Relaxed structures: P63/mmc C(0001) on Fm-3m TiC(100)

9 cells of C(0001) on 5 of TiC(100), with [1-100] along [001]; the film is strained by +1.7% and −2.1% in the plane and +0.1% along its normal. The learned potential PET-MAD placed the film on the substrate, for up to three pairs of terminations. DFT then relaxed up to 6 Å on each side of the interface, with the rest of the substrate held and the rest of the film rigid, and the same atoms of each slab alone.

The strained slab of P63/mmc C(0001) alone (C72), relaxed in r2SCAN+rVV10:
72
Lattice="3.0589 3.0589 0 -9.1767 6.1178 0 0 0 24" pbc="T T F"
C -0.161 1.19 6.932
C -0.497 2.555 6.939
C -1.862 2.89 6.935
C 1.885 3.235 6.938
C -4.578 3.575 6.938
C 0.518 3.568 6.932
C -2.198 4.256 6.935
C -3.565 4.588 6.933
C 0.183 4.935 6.936
C -6.276 5.275 6.939
C -1.183 5.269 6.936
C -7.641 5.607 6.935
C -3.898 5.956 6.941
C -5.264 6.288 6.932
C -7.973 6.974 6.936
C -2.884 6.968 6.93
C -5.595 7.654 6.934
C -6.959 7.986 6.936
C -0.127 1.2 10.337
C -1.491 1.533 10.335
C 0.886 2.213 10.335
C -1.825 2.897 10.336
C -3.191 3.229 10.336
C 0.555 3.579 10.336
C -0.813 3.912 10.337
C -3.523 4.595 10.336
C -4.889 4.93 10.336
C -1.145 5.277 10.337
C -7.603 5.615 10.335
C -2.509 5.607 10.336
C -5.224 6.295 10.337
C -6.59 6.629 10.336
C -2.843 6.974 10.336
C -4.211 7.309 10.335
C -6.926 7.996 10.335
C -5.91 9.009 10.336
C -0.109 1.203 13.733
C -2.823 1.887 13.733
C -0.444 2.567 13.733
C -1.808 2.902 13.733
C 1.935 3.246 13.733
C -4.522 3.586 13.733
C 0.571 3.582 13.733
C -2.143 4.266 13.733
C -3.508 4.602 13.733
C -6.222 5.286 13.733
C -1.128 5.281 13.733
C -7.586 5.621 13.733
C -3.843 5.966 13.733
C -5.207 6.301 13.733
C -7.921 6.985 13.733
C -2.828 6.981 13.733
C -5.542 7.665 13.733
C -6.907 8 13.733
C -0.154 1.146 17.25
C -1.518 1.481 17.249
C 0.861 2.161 17.249
C -1.853 2.845 17.25
C -3.217 3.181 17.249
C 0.526 3.525 17.25
C -0.838 3.86 17.249
C -3.553 4.544 17.25
C -4.917 4.88 17.249
C -1.174 5.224 17.25
C -7.631 5.564 17.25
C -2.538 5.56 17.249
C -5.252 6.244 17.25
C -6.616 6.579 17.249
C -2.873 6.923 17.25
C -4.237 7.259 17.249
C -6.951 7.943 17.25
C -5.936 8.959 17.249
